Relaxed structures from a DFT study of interstitial H near the interface of Si4O5N2 on Si(001)

They can include metastable forms and reference structures, such as a clean host or a free molecule. Learned potentials proposed many of the starting structures, and made any amorphous part.

A periodic cell (H7N22O54Si154, charge -1), relaxed in r2SCAN:
237
Lattice="11.5491 0 0 0 11.5491 0 -0.5436 -0.5228 28.8671" pbc="T T T"
O 10.947 7.366 0.184
O 3.314 11.344 0.309
O 0.406 11.375 0.301
Si 10.312 11.441 0.493
Si 2.209 3.604 0.63
Si 9.329 3.904 0.597
O 5.166 6.063 0.581
Si 4.593 7.577 0.62
Si 4.959 11.286 0.597
Si 5.227 3.33 0.838
Si 9.491 7.494 1
Si 2.293 7.619 0.994
Si 1.859 11.377 1.109
Si 9.572 1.82 1.799
O 5.586 8.114 1.797
Si 5.482 5.285 2.034
Si 1.795 5.56 2.007
Si 9.556 9.615 1.966
Si 5.494 1.485 2.121
Si 1.842 1.86 2.205
Si 9.375 5.57 2.245
Si 5.545 9.698 2.265
Si 1.824 9.445 2.363
Si 7.59 1.742 3.252
Si 11.361 1.875 3.398
Si 7.387 5.641 3.426
Si 11.408 5.585 3.423
Si 7.617 9.678 3.387
Si 3.648 5.584 3.493
Si 11.346 9.472 3.506
Si 3.697 1.743 3.611
Si 3.697 9.58 3.72
Si 7.493 3.668 4.725
Si 7.492 7.637 4.71
Si 11.364 -0.087 4.774
Si 7.581 -0.044 4.813
Si 11.376 3.717 4.846
Si 11.353 7.517 4.809
Si 3.696 3.702 4.899
Si 3.695 7.53 4.865
Si 3.638 -0.088 5.032
Si 9.402 7.541 6.134
Si 1.666 -0.111 6.241
Si 9.475 -0.101 6.186
Si 1.742 3.687 6.223
Si 5.637 3.677 6.206
Si 9.41 3.706 6.154
Si 1.731 7.542 6.179
Si 5.632 7.565 6.182
Si 5.651 11.433 6.21
Si 5.638 5.628 7.544
Si 9.408 5.631 7.534
Si 1.698 9.478 7.527
Si 5.604 9.487 7.545
Si 9.433 9.483 7.508
Si 1.713 1.781 7.599
Si 5.614 1.768 7.584
Si 9.444 1.795 7.564
Si 1.734 5.63 7.565
Si 3.664 1.74 8.908
Si 7.522 1.751 8.938
Si 3.683 5.627 8.903
Si 7.52 5.621 8.945
Si 11.344 5.625 8.917
Si 3.634 9.487 8.863
Si 7.522 9.483 8.906
Si 11.347 9.478 8.898
Si 11.355 1.771 8.95
Si 3.662 3.664 10.238
Si 3.641 7.585 10.246
Si -0.19 -0.173 10.307
Si 3.639 -0.183 10.275
Si 7.503 -0.171 10.318
Si -0.19 3.685 10.285
Si 7.501 3.669 10.274
Si -0.189 7.576 10.267
Si 7.511 7.571 10.278
Si 1.758 3.635 11.622
Si 9.422 3.623 11.609
Si 5.562 3.66 11.614
Si 5.557 7.638 11.607
Si 9.445 7.588 11.624
Si 1.746 -0.198 11.684
Si 5.537 -0.185 11.658
Si 9.438 -0.177 11.677
Si 1.73 7.539 11.652
Si 9.46 5.591 12.835
Si 5.492 5.663 12.836
Si 1.73 1.73 13.046
Si 5.517 1.735 13.005
Si 9.425 1.736 13.049
Si 1.737 5.558 12.952
Si 1.777 9.434 13.087
Si 5.583 9.497 13.112
Si 9.427 9.47 13.075
Si 7.476 5.731 14.011
Si -0.229 5.397 14.237
Si 7.44 1.696 14.345
Si 3.659 5.639 14.32
Si -0.191 1.663 14.427
Si -0.181 9.385 14.411
Si 3.637 1.77 14.451
Si 3.683 9.426 14.542
Si 7.526 9.597 14.509
Si 7.301 3.819 15.263
Si -0.162 7.312 15.526
Si 7.467 7.496 15.551
Si -0.191 -0.264 15.816
Si 3.682 -0.142 15.846
Si -0.284 3.56 15.819
Si 3.572 3.768 15.758
Si 3.683 7.433 15.894
Si 7.579 -0.02 16.022
Si 9.041 3.77 16.729
Si 9.412 6.971 16.705
Si 5.6 4.396 16.785
Si 5.742 6.748 16.944
Si 1.627 6.846 16.972
Si 1.711 0.069 17.113
H 1.702 1.568 17.128
Si 1.657 4.317 17.092
Si 5.55 -0.081 17.316
Si 9.627 -0.057 17.432
N 9.261 5.328 17.393
O 8.271 2.661 17.741
O 5.344 10.065 18.202
O 9.255 10.143 18.228
O 6.037 3.902 18.322
N 9.652 7.56 18.3
O 1.317 7.812 18.266
N 5.623 1.295 18.439
O 6.26 6.89 18.495
O 10.201 0.982 18.585
Si 6.88 2.539 18.602
O 1.901 3.605 18.555
Si 9.669 5.971 18.918
Si 9.325 8.903 19.275
Si 1.816 -0.175 19.488
O 11.109 5.442 19.452
O 3.415 8.593 19.523
N 3.55 -0.165 19.638
Si 4.411 9.877 19.553
Si 1.795 8.319 19.736
Si 4.51 1.266 19.81
Si 7.124 7.024 19.871
N 7.75 8.632 19.947
N 1.004 1.369 19.998
Si 1.853 2.932 20.046
Si 10.828 1.13 20.114
O 7.4 2.296 20.103
N 8.477 5.891 20.122
N 1.234 9.893 20.214
O 10.398 8.972 20.436
N 3.441 2.469 20.57
O 1.409 6.991 20.685
O 7.53 -0.323 20.769
Si 0.435 5.649 20.816
O 5.4 9.66 20.815
O 10.132 2.371 20.913
H 6.138 6.793 20.929
O 10.534 -0.193 20.959
O 1.256 4.204 20.969
Si 7.015 9.712 21.024
Si 7.044 1.161 21.232
N 5.365 1.158 21.349
Si -0.104 10.018 21.4
Si 9.025 5.61 21.725
N 10.756 5.851 22.044
Si 3.888 1.616 22.096
H 2.95 0.503 22.18
O 8.663 4.108 22.209
Si 9.265 2.61 22.276
H -0.213 8.99 22.438
O 7.984 1.617 22.468
O 8.111 6.653 22.568
O 7.355 9.25 22.559
O 0.789 11.016 22.619
Si 7.261 7.811 23.294
O 5.674 7.428 23.352
O 3.994 2.142 23.646
O 10.199 2.399 23.573
Si 10.977 6.114 23.738
H 1.247 4.633 23.786
O 10.827 7.655 24.236
Si 1.09 11.1 24.174
N 0.887 5.417 24.314
O 3.279 8.135 24.276
H 7.139 4.378 24.399
O 9.647 5.481 24.45
O 2.615 0.029 24.517
Si 4.742 7.547 24.665
O 0.162 0.68 24.908
Si 3.663 1.165 24.946
N 7.857 7.778 24.904
Si 10.51 1.735 25.01
N 0.909 9.566 24.99
N 7.152 4.99 25.203
Si 8.432 6.123 25.312
O 5.018 0.425 25.438
O 4.641 6.079 25.39
Si 2.22 8.589 25.439
Si 10.971 8.823 25.351
O 9.819 9.959 25.406
O 9.22 0.973 25.638
N 5.404 8.668 25.794
O 10.884 2.948 26.006
Si 1.385 5.621 25.953
Si 7.086 8.877 26.009
N 7.303 10.598 26.016
O 1.807 7.168 26.119
O 3.087 2.077 26.151
Si 5.777 5.204 26.185
Si 8.934 11.049 26.232
O 2.536 4.594 26.454
O 2.974 9.434 26.589
Si 5.986 -0.02 26.666
N 5.148 3.739 26.83
O 10.952 8.084 26.805
N 8.939 6.259 26.931
Si 3.448 3.388 27.044
N 0.049 5.372 27.021
Si 4.459 9.152 27.128
O 6.547 1.333 27.373
Si -0.385 3.743 27.369
O 6.343 6.097 27.432
Si 10.52 6.645 27.435
O 7.476 8.447 27.538
O 9.244 11.018 27.831
Si 6.128 2.805 27.949
Si 7.678 6.869 27.933
N 5.109 10.583 27.857
O 0.766 2.917 28.148
O 4.363 7.939 28.186
O 9.973 3.74 28.436
O 7.493 3.502 28.466
H 1.252 7.345 28.499
N 3.223 3.046 28.75

A periodic cell (H7N22O54Si154, charge -1), relaxed in r2SCAN:
237
Lattice="11.5491 0 0 0 11.5491 0 -0.5436 -0.5228 28.8671" pbc="T T T"
O 10.927 7.427 0.038
O 0.325 11.428 0.33
O 3.266 11.363 0.32
Si 9.313 3.849 0.589
O 5.149 6.036 0.599
Si 4.579 7.551 0.638
Si 4.912 11.264 0.595
Si 10.239 11.535 0.612
Si 2.215 3.561 0.664
Si 5.215 3.294 0.839
Si 9.52 7.502 0.938
Si 2.273 7.606 0.974
Si 1.8 11.388 1.108
O 5.536 8.086 1.849
Si 9.56 1.858 1.937
Si 5.487 5.255 2.04
Si 1.811 5.548 2.009
Si 9.54 9.61 1.961
Si 5.489 1.457 2.135
Si 9.427 5.576 2.19
Si 1.837 1.846 2.255
Si 1.799 9.439 2.343
Si 5.515 9.685 2.269
Si 7.566 1.745 3.307
Si 7.427 5.635 3.389
Si 11.426 5.582 3.426
Si 7.603 9.669 3.382
Si 11.375 1.901 3.473
Si 3.66 5.581 3.503
Si 11.332 9.476 3.506
Si 3.705 1.735 3.635
Si 3.667 9.587 3.718
Si 7.501 3.689 4.738
Si 7.499 7.628 4.697
Si 7.578 -0.061 4.829
Si 11.362 7.521 4.809
Si 11.371 11.461 4.795
Si 3.704 3.705 4.913
Si 11.399 3.747 4.891
Si 3.696 7.537 4.865
Si 3.639 -0.093 5.051
Si 9.41 7.548 6.131
Si 9.479 -0.098 6.197
Si 5.647 3.7 6.216
Si 9.419 3.722 6.169
Si 1.74 7.551 6.188
Si 5.64 7.571 6.177
Si 5.654 11.431 6.226
Si 1.672 -0.103 6.264
Si 1.764 3.708 6.256
Si 9.42 5.648 7.543
Si 1.715 9.486 7.543
Si 9.449 9.487 7.513
Si 1.73 1.795 7.618
Si 5.63 1.782 7.586
Si 9.459 1.805 7.569
Si 5.646 5.648 7.556
Si 1.755 5.651 7.59
Si 5.62 9.489 7.555
Si 3.688 1.764 8.923
Si 7.539 1.768 8.941
Si 3.704 5.65 8.928
Si 11.357 5.644 8.928
Si 3.654 9.502 8.877
Si 7.542 9.496 8.911
Si 11.361 9.492 8.908
Si 11.368 1.789 8.96
Si 7.534 5.644 8.95
Si -0.17 -0.154 10.314
Si 3.667 -0.16 10.286
Si 7.529 -0.153 10.319
Si -0.172 3.705 10.296
Si 3.69 3.687 10.264
Si 7.524 3.69 10.273
Si -0.17 7.595 10.278
Si 3.666 7.608 10.267
Si 7.536 7.592 10.284
Si 9.438 3.648 11.617
Si 1.775 3.663 11.637
Si 5.605 3.689 11.632
Si 9.467 7.611 11.633
Si 5.591 7.667 11.616
Si 1.769 -0.168 11.688
Si 5.572 -0.158 11.664
Si 9.46 -0.152 11.684
Si 1.75 7.565 11.661
Si 9.483 5.616 12.843
Si 5.546 5.699 12.85
Si 5.571 1.759 13.018
Si 1.76 5.59 12.966
Si 1.75 1.758 13.06
Si 9.446 1.762 13.057
Si 1.806 9.465 13.086
Si 5.622 9.526 13.118
Si 9.453 9.496 13.08
Si 7.522 5.775 14.049
Si -0.212 5.434 14.248
Si 3.703 5.672 14.308
Si -0.181 1.704 14.442
Si 7.485 1.718 14.387
Si 3.68 1.807 14.434
Si -0.149 9.418 14.407
Si 3.718 9.454 14.532
Si 7.563 9.622 14.522
Si 7.331 3.854 15.286
Si -0.122 7.355 15.529
Si 7.538 7.546 15.601
Si 3.618 3.803 15.739
Si -0.183 -0.238 15.818
Si 3.739 -0.106 15.816
Si -0.263 3.607 15.835
Si 3.744 7.465 15.879
Si 7.629 -0.023 16.067
Si 9.066 3.85 16.752
Si 5.626 4.435 16.802
Si 9.495 7.075 16.788
Si 1.691 6.86 16.923
Si 1.753 0.162 17.029
H 1.734 1.66 17.032
Si 5.792 6.789 16.961
Si 1.71 4.351 17.061
Si 5.583 -0.061 17.314
N 9.283 5.418 17.412
Si 9.688 -0.051 17.5
O 8.3 2.746 17.774
O 1.373 7.827 18.214
O 5.357 10.082 18.194
O 6.039 3.931 18.344
N 5.655 1.318 18.432
N 9.791 7.613 18.423
O 2.003 3.656 18.524
O 6.3 6.951 18.515
O 9.49 10.208 18.462
O 10.234 1.109 18.555
Si 6.902 2.578 18.611
Si 9.714 5.982 18.953
Si 1.845 -0.089 19.364
O 11.154 5.404 19.421
Si 9.409 8.914 19.439
Si 4.428 9.903 19.546
N 3.563 -0.139 19.611
O 3.416 8.631 19.555
Si 1.803 8.339 19.684
Si 4.545 1.283 19.8
Si 7.158 7.034 19.9
N 1.047 1.452 19.951
Si 1.936 2.997 20.015
N 7.815 8.641 20.014
N 1.18 9.955 20.026
Si 10.867 1.297 20.065
O 7.408 2.301 20.111
N 8.502 5.895 20.13
N 3.497 2.493 20.559
O 1.355 7.055 20.654
O 7.56 -0.321 20.775
Si 0.45 5.643 20.802
O 10.393 8.997 20.773
O 5.422 9.673 20.796
O 10.598 -0.046 20.907
O 10.152 2.472 20.933
O 1.345 4.249 20.936
H 6.154 6.806 20.938
Si 7.026 9.725 21.063
Si 7.056 1.158 21.235
Si -0.079 10.171 21.198
N 5.376 1.127 21.347
Si 9.027 5.614 21.749
N 10.762 5.737 22.005
H 2.912 0.516 22.099
Si 3.893 1.601 22.082
O 8.575 4.132 22.229
Si 9.239 2.662 22.295
O 7.999 1.616 22.46
O 8.121 6.706 22.541
O 7.321 9.276 22.597
O 0.667 10.43 22.61
Si 7.263 7.826 23.327
O 5.677 7.427 23.38
O 3.975 2.06 23.644
O 10.133 2.472 23.613
Si 11.055 6.063 23.696
O -0.348 7.614 23.924
H 0.95 4.251 24.012
H 10.01 9.51 23.962
Si 1.026 10.898 24.155
H 7.02 4.466 24.271
N 0.872 5.215 24.312
O 3.24 8.11 24.311
O 2.526 -0.028 24.377
O 9.66 5.566 24.421
O 0.042 0.566 24.56
Si 4.711 7.534 24.682
Si 3.606 1.051 24.918
N 7.89 7.781 24.922
Si 10.481 1.649 24.967
N 7.099 4.986 25.135
Si 10.77 8.855 25.079
N 0.859 9.513 25.092
Si 8.406 6.09 25.3
O 4.946 0.276 25.399
O 4.599 6.049 25.377
Si 2.134 8.485 25.485
O 9.217 0.925 25.659
N 5.407 8.64 25.811
O 11.05 2.756 25.993
Si 1.336 5.496 25.951
Si 7.099 8.858 26.046
O 3.07 1.953 26.15
O 1.808 7.024 26.118
N 7.306 10.575 26.088
Si 5.734 5.164 26.157
O 9.964 9.94 26.17
O 10.823 7.731 26.349
Si 8.916 -0.468 26.461
O 2.488 4.464 26.45
O 2.933 9.312 26.635
Si 5.937 -0.074 26.654
N 5.114 3.689 26.803
N 8.845 6.081 26.939
Si 3.426 3.29 27.031
N 0.013 5.221 27.041
Si 4.437 9.101 27.139
O 6.461 1.313 27.313
Si 10.453 6.521 27.303
Si -0.378 3.59 27.366
O 6.281 6.03 27.427
O 7.465 8.364 27.558
Si 6.09 2.77 27.936
Si 7.632 6.775 27.93
N 5.054 10.554 27.86
O 8.971 -0.176 28.079
O 0.737 2.803 28.228
O 4.406 7.906 28.22
O 9.9 3.514 28.332
O 7.439 3.45 28.513
H 1.223 7.313 28.478
N 3.21 2.982 28.751

A periodic cell (H7N22O54Si154, charge -1), relaxed in r2SCAN:
237
Lattice="11.5491 0 0 0 11.5491 0 -0.5436 -0.5228 28.8671" pbc="T T T"
O 10.897 7.318 0.161
O 0.409 11.334 0.242
O 3.3 11.313 0.281
Si 10.318 11.418 0.508
Si 9.281 3.82 0.577
O 5.153 6.008 0.575
Si 4.574 7.517 0.642
Si 4.938 11.248 0.634
Si 2.196 3.545 0.679
Si 5.195 3.267 0.85
Si 9.454 7.459 1.036
Si 2.28 7.569 1.019
Si 1.846 11.34 1.097
Si 9.551 1.773 1.808
O 5.587 8.078 1.78
Si 5.474 5.225 2.036
Si 1.788 5.509 2.026
Si 9.546 9.595 1.97
Si 5.485 1.436 2.137
Si 1.826 1.807 2.224
Si 9.381 5.502 2.221
Si 5.542 9.656 2.278
Si 1.814 9.417 2.365
Si 7.581 1.714 3.254
Si 11.346 1.843 3.405
Si 7.39 5.596 3.411
Si 11.398 5.555 3.427
Si 7.614 9.646 3.393
Si 3.65 5.552 3.5
Si 11.339 9.447 3.514
Si 3.689 1.717 3.621
Si 3.69 9.55 3.723
Si 7.481 3.641 4.736
Si 7.499 7.599 4.712
Si 7.583 -0.071 4.821
Si 11.347 7.492 4.821
Si 11.362 11.437 4.789
Si 3.689 3.677 4.912
Si 11.368 3.693 4.854
Si 3.689 7.505 4.878
Si 3.643 11.434 5.041
Si 9.403 7.525 6.147
Si 1.735 3.679 6.233
Si 5.632 3.674 6.218
Si 9.404 3.694 6.159
Si 1.728 7.53 6.192
Si 5.636 7.55 6.185
Si 5.654 11.419 6.22
Si 9.474 11.431 6.197
Si 1.671 11.422 6.252
Si 5.631 5.622 7.55
Si 9.417 5.62 7.538
Si 1.706 9.466 7.539
Si 5.611 9.477 7.549
Si 9.436 9.471 7.511
Si 1.72 1.775 7.604
Si 5.616 1.764 7.588
Si 9.448 1.787 7.564
Si 1.734 5.621 7.574
Si 3.672 1.751 8.919
Si 7.529 1.757 8.937
Si 3.686 5.633 8.919
Si 7.524 5.628 8.943
Si 11.348 5.625 8.927
Si 3.645 9.489 8.878
Si 7.531 9.488 8.911
Si 11.35 9.482 8.906
Si 11.357 1.775 8.952
Si -0.186 -0.16 10.314
Si 3.651 -0.17 10.286
Si 7.513 -0.162 10.32
Si -0.177 3.691 10.296
Si 3.676 3.675 10.262
Si 7.512 3.679 10.272
Si -0.182 7.583 10.275
Si 3.651 7.59 10.265
Si 7.523 7.579 10.28
Si 9.429 3.643 11.614
Si 1.765 3.655 11.636
Si 5.59 3.685 11.625
Si 9.454 7.609 11.625
Si 5.577 7.657 11.608
Si 1.753 -0.168 11.683
Si 5.555 -0.159 11.66
Si 9.445 -0.152 11.682
Si 1.74 7.56 11.652
Si 9.472 5.615 12.838
Si 5.53 5.693 12.847
Si 5.551 1.759 13.013
Si 1.747 5.588 12.958
Si 1.741 1.755 13.062
Si 9.431 1.761 13.057
Si 1.794 9.465 13.069
Si 5.605 9.525 13.107
Si 9.437 9.496 13.075
Si 7.507 5.772 14.047
Si -0.221 5.444 14.25
Si 3.684 5.674 14.312
Si -0.193 1.715 14.443
Si 7.467 1.728 14.385
Si 3.67 1.816 14.442
Si -0.158 9.425 14.396
Si 3.699 9.463 14.525
Si 7.544 9.625 14.519
Si 7.31 3.859 15.296
Si -0.134 7.372 15.527
Si 7.507 7.549 15.592
Si -0.197 -0.233 15.809
Si 3.733 -0.099 15.82
Si -0.27 3.621 15.835
Si 3.603 3.808 15.755
Si 3.715 7.48 15.872
Si 7.615 -0.018 16.055
Si 9.06 3.86 16.741
Si 5.611 4.45 16.81
Si 9.472 7.097 16.756
Si 5.756 6.796 16.941
Si 1.672 6.875 16.921
Si 1.739 0.185 17.018
H 1.714 1.682 17.077
Si 1.69 4.384 17.054
Si 5.581 -0.043 17.309
N 9.269 5.437 17.405
Si 9.671 -0.033 17.466
O 8.307 2.778 17.812
O 5.363 10.118 18.239
O 1.357 7.825 18.25
N 5.654 1.341 18.45
O 6.029 3.958 18.37
N 9.76 7.639 18.418
O 10.232 1.122 18.543
O 6.241 6.992 18.518
O 9.475 10.253 18.486
Si 6.898 2.609 18.615
O 1.96 3.74 18.567
Si 9.678 6.012 18.925
Si 1.838 -0.05 19.347
Si 9.379 8.943 19.417
O 11.1 5.434 19.467
N 3.551 -0.1 19.641
O 3.405 8.67 19.595
Si 4.42 9.944 19.566
Si 1.795 8.379 19.686
Si 4.537 1.322 19.794
Si 7.113 7.076 19.87
Si 10.863 1.327 20.031
N 1.04 1.494 19.963
Si 1.916 3.042 20.025
N 7.791 8.669 20.02
O 7.397 2.33 20.131
N 8.459 5.925 20.11
N 1.173 9.993 20.056
N 3.478 2.534 20.577
O 1.34 7.103 20.706
O 7.552 -0.299 20.825
Si 0.437 5.7 20.792
O 10.356 9.03 20.777
O 5.401 9.704 20.837
O 10.598 0.01 20.931
O 10.147 2.512 20.899
O 1.315 4.303 20.996
H 6.153 6.845 20.953
Si 7.008 9.746 21.071
Si 7.038 1.189 21.243
Si -0.115 10.202 21.172
N 5.359 1.162 21.361
Si 8.981 5.638 21.695
N 10.732 5.869 22.025
H 2.883 0.538 22.098
Si 3.869 1.621 22.072
O 8.618 4.16 22.234
Si 9.245 2.671 22.253
O 7.998 1.65 22.469
O 8.131 6.691 22.585
O 7.321 9.27 22.609
O 0.535 10.372 22.669
Si 7.238 7.819 23.317
O 5.655 7.41 23.366
O 3.936 2.069 23.645
O 10.179 2.484 23.561
H 1.629 5.53 23.72
Si 10.852 6.23 23.677
O 10.853 7.786 24.043
Si 1.011 10.915 24.142
H 0.594 4.352 24.165
H 7.067 4.394 24.323
N 0.819 5.342 24.317
O 3.233 8.081 24.302
O 2.518 -0.055 24.366
O 9.667 5.547 24.513
O 0.057 0.58 24.605
Si 4.722 7.511 24.684
Si 3.583 1.059 24.913
Si 10.486 1.685 24.934
N 7.847 7.759 24.921
N 0.884 9.512 25.118
N 7.098 4.96 25.159
Si 8.357 6.098 25.345
O 4.91 0.288 25.422
O 4.585 6.021 25.358
Si 10.913 8.792 25.35
O 9.793 9.94 25.421
Si 2.211 8.538 25.504
O 9.22 0.944 25.609
N 5.379 8.623 25.808
O 11.04 2.83 25.933
Si 7.059 8.844 26.036
N 7.272 10.565 26.01
O 3.007 1.977 26.115
Si 1.344 5.552 26.108
O 1.776 7.078 26.09
Si 5.721 5.139 26.17
Si 8.896 11.035 26.254
O 2.48 4.482 26.422
O 2.967 9.371 26.633
Si 5.927 -0.075 26.66
O 10.877 7.9 26.686
N 5.092 3.669 26.791
Si 3.411 3.27 27.047
N -0.036 5.252 27.019
N 8.847 6.162 26.959
Si 4.46 9.095 27.178
O 6.494 1.304 27.29
Si -0.408 3.587 27.366
O 6.283 6.052 27.394
Si 10.423 6.529 27.442
O 7.446 8.389 27.548
O 9.227 11.012 27.831
N 5.1 10.531 27.872
Si 6.073 2.748 27.95
Si 7.603 6.806 27.98
O 0.745 2.844 28.182
O 4.346 7.849 28.174
O 9.855 3.533 28.28
O 7.426 3.466 28.458
H 1.226 7.278 28.517
N 3.191 2.969 28.734

A periodic cell (H7N22O54Si154, charge +1), relaxed in HSE06:
237
Lattice="11.5491 0 0 0 11.5491 0 -0.5436 -0.5228 28.8671" pbc="T T T"
O 10.921 7.301 0.169
O 0.388 11.346 0.313
O 3.285 11.306 0.324
Si 10.298 11.419 0.541
Si 9.3 3.829 0.591
O 5.125 6.034 0.593
Si 4.925 11.257 0.636
Si 2.193 3.555 0.672
Si 4.551 7.543 0.66
Si 5.182 3.292 0.847
Si 9.479 7.451 1.023
Si 2.262 7.58 1.063
Si 1.836 11.346 1.139
Si 9.566 1.788 1.843
O 5.586 8.096 1.783
Si 5.46 5.253 2.041
Si 9.553 9.58 1.988
Si 5.476 1.46 2.143
Si 1.791 5.513 2.051
Si 1.839 1.823 2.246
Si 9.379 5.513 2.239
Si 5.535 9.667 2.286
Si 1.808 9.425 2.405
Si 7.578 1.717 3.275
Si 11.358 1.857 3.433
Si 7.384 5.607 3.421
Si 11.399 5.552 3.447
Si 7.61 9.652 3.403
Si 3.648 5.559 3.521
Si 11.334 9.454 3.541
Si 3.695 1.72 3.646
Si 3.693 9.558 3.744
Si 7.491 3.65 4.739
Si 7.495 7.608 4.713
Si 7.581 -0.066 4.83
Si 11.352 7.493 4.827
Si 11.363 11.448 4.801
Si 3.701 3.683 4.926
Si 11.376 3.7 4.878
Si 3.696 7.51 4.885
Si 3.645 11.439 5.059
Si 9.402 7.53 6.145
Si 9.475 -0.106 6.203
Si 1.747 3.683 6.246
Si 5.645 3.671 6.225
Si 9.408 3.699 6.17
Si 1.734 7.532 6.196
Si 5.639 7.555 6.192
Si 5.658 11.425 6.23
Si 1.67 11.432 6.261
Si 9.416 5.628 7.546
Si 1.708 9.473 7.541
Si 9.443 9.477 7.514
Si 1.726 1.779 7.617
Si 5.627 1.766 7.6
Si 9.451 1.794 7.577
Si 1.746 5.628 7.585
Si 5.648 5.626 7.557
Si 5.618 9.481 7.557
Si 3.68 1.754 8.924
Si 7.536 1.759 8.948
Si 3.699 5.634 8.919
Si 11.353 5.632 8.928
Si 3.649 9.497 8.873
Si 7.539 9.49 8.913
Si 11.356 9.486 8.906
Si 11.365 1.78 8.96
Si 7.533 5.631 8.953
Si -0.174 -0.16 10.311
Si 3.66 -0.167 10.284
Si 7.525 -0.16 10.321
Si -0.173 3.697 10.293
Si 3.686 3.679 10.26
Si 7.523 3.683 10.276
Si -0.173 7.588 10.272
Si 3.661 7.598 10.253
Si 7.533 7.584 10.281
Si 9.438 3.648 11.614
Si 1.773 3.663 11.633
Si 5.599 3.687 11.625
Si 9.464 7.611 11.627
Si 5.584 7.665 11.606
Si 1.764 -0.168 11.684
Si 5.566 -0.159 11.659
Si 9.457 -0.152 11.681
Si 1.749 7.563 11.651
Si 9.483 5.618 12.836
Si 5.538 5.697 12.837
Si 5.566 1.761 13.009
Si 9.444 1.765 13.05
Si 1.758 5.592 12.957
Si 1.749 1.76 13.053
Si 1.806 9.465 13.074
Si 5.617 9.526 13.107
Si 9.45 9.498 13.072
Si 7.515 5.778 14.029
Si -0.211 5.445 14.242
Si 3.699 5.675 14.298
Si -0.182 1.718 14.431
Si 7.481 1.729 14.373
Si 3.678 1.816 14.427
Si -0.15 9.423 14.392
Si 3.715 9.46 14.52
Si 7.556 9.628 14.51
Si 7.33 3.865 15.276
Si -0.122 7.369 15.523
Si 7.528 7.547 15.578
Si 3.617 3.811 15.733
Si -0.184 -0.229 15.795
Si 3.741 -0.097 15.805
Si -0.263 3.622 15.823
Si 3.741 7.471 15.859
Si 7.617 -0.009 16.047
Si 9.067 3.866 16.738
Si 5.625 4.448 16.788
Si 9.483 7.081 16.759
Si 5.783 6.797 16.94
Si 1.695 6.873 16.907
Si 1.75 0.205 16.997
H 1.732 1.705 17.001
Si 1.708 4.376 17.043
Si 5.577 -0.034 17.309
N 9.289 5.432 17.411
Si 9.678 -0.03 17.456
O 8.3 2.765 17.767
O 1.395 7.819 18.229
O 5.357 10.127 18.22
O 6.037 3.951 18.336
N 5.649 1.35 18.427
N 9.752 7.643 18.402
O 10.245 1.128 18.513
O 1.982 3.731 18.54
O 6.282 6.979 18.503
O 9.466 10.25 18.452
Si 6.901 2.603 18.593
Si 9.692 6.02 18.939
Si 1.851 -0.027 19.327
Si 9.371 8.949 19.398
O 11.123 5.468 19.465
N 3.558 -0.088 19.62
O 3.414 8.684 19.583
Si 4.426 9.956 19.558
Si 1.811 8.38 19.671
Si 4.542 1.333 19.783
N 1.048 1.508 19.934
Si 7.134 7.071 19.875
Si 10.872 1.347 20.005
Si 1.927 3.059 20.012
N 7.795 8.674 20.015
N 1.186 10.006 20.017
O 7.407 2.315 20.098
N 8.483 5.936 20.126
N 3.483 2.538 20.565
O 1.343 7.13 20.693
O 10.367 9.048 20.741
O 7.553 -0.302 20.834
Si 0.446 5.717 20.806
O 5.406 9.716 20.823
O 10.606 0.021 20.887
O 10.155 2.507 20.891
H 6.152 6.846 20.94
O 1.334 4.32 20.962
Si 7.009 9.745 21.073
Si -0.111 10.221 21.107
Si 7.045 1.192 21.227
N 5.365 1.175 21.338
Si 9.014 5.643 21.719
N 10.751 5.869 22.032
H 2.895 0.546 22.088
Si 3.881 1.632 22.058
O 8.653 4.155 22.235
Si 9.26 2.663 22.253
O 7.993 1.664 22.449
O 8.12 6.681 22.586
O 7.314 9.257 22.606
O 0.546 10.419 22.624
Si 7.242 7.809 23.318
O 5.661 7.4 23.375
O 3.953 2.057 23.638
O 10.181 2.397 23.556
H 1.423 4.971 23.669
Si 10.93 6.116 23.719
H 0.868 8.836 23.927
O 10.722 7.725 24.064
Si 1.024 10.982 24.077
N 0.846 5.477 24.327
O 3.243 8.007 24.324
O 2.512 -0.045 24.375
H 7.09 4.363 24.372
O 9.644 5.51 24.495
O 0.034 0.513 24.688
Si 4.746 7.47 24.697
N 0.907 9.313 24.837
Si 3.61 1.066 24.911
N 7.831 7.755 24.936
Si 10.462 1.664 24.958
N 7.119 4.942 25.197
Si 8.377 6.085 25.337
O 4.919 0.259 25.405
O 4.625 6.003 25.393
Si 10.807 8.694 25.352
O 9.835 9.939 25.493
O 9.194 0.909 25.615
Si 2.265 8.4 25.552
N 5.348 8.617 25.827
O 10.989 2.768 25.992
Si 1.341 5.509 25.982
N 7.265 10.543 26.041
O 3.053 1.949 26.137
Si 7.032 8.825 26.055
Si 5.751 5.126 26.203
O 1.841 7.033 26.257
Si 8.88 11.024 26.292
O 2.477 4.445 26.386
O 2.906 9.408 26.599
Si 5.914 -0.086 26.66
O 10.946 7.901 26.724
N 5.103 3.663 26.817
Si 3.41 3.279 27.035
N -0.007 5.238 27.006
N 8.881 6.197 26.95
Si 4.409 9.115 27.174
O 6.465 1.286 27.311
Si -0.408 3.597 27.368
O 6.311 6.028 27.44
Si 10.469 6.498 27.449
O 7.425 8.382 27.567
N 5.057 10.541 27.871
O 9.211 11.014 27.87
Si 6.072 2.737 27.96
Si 7.634 6.805 27.973
O 0.716 2.832 28.216
O 4.269 7.893 28.195
O 9.875 3.598 28.327
O 7.432 3.411 28.5
H 1.209 7.283 28.567
N 3.183 2.986 28.738
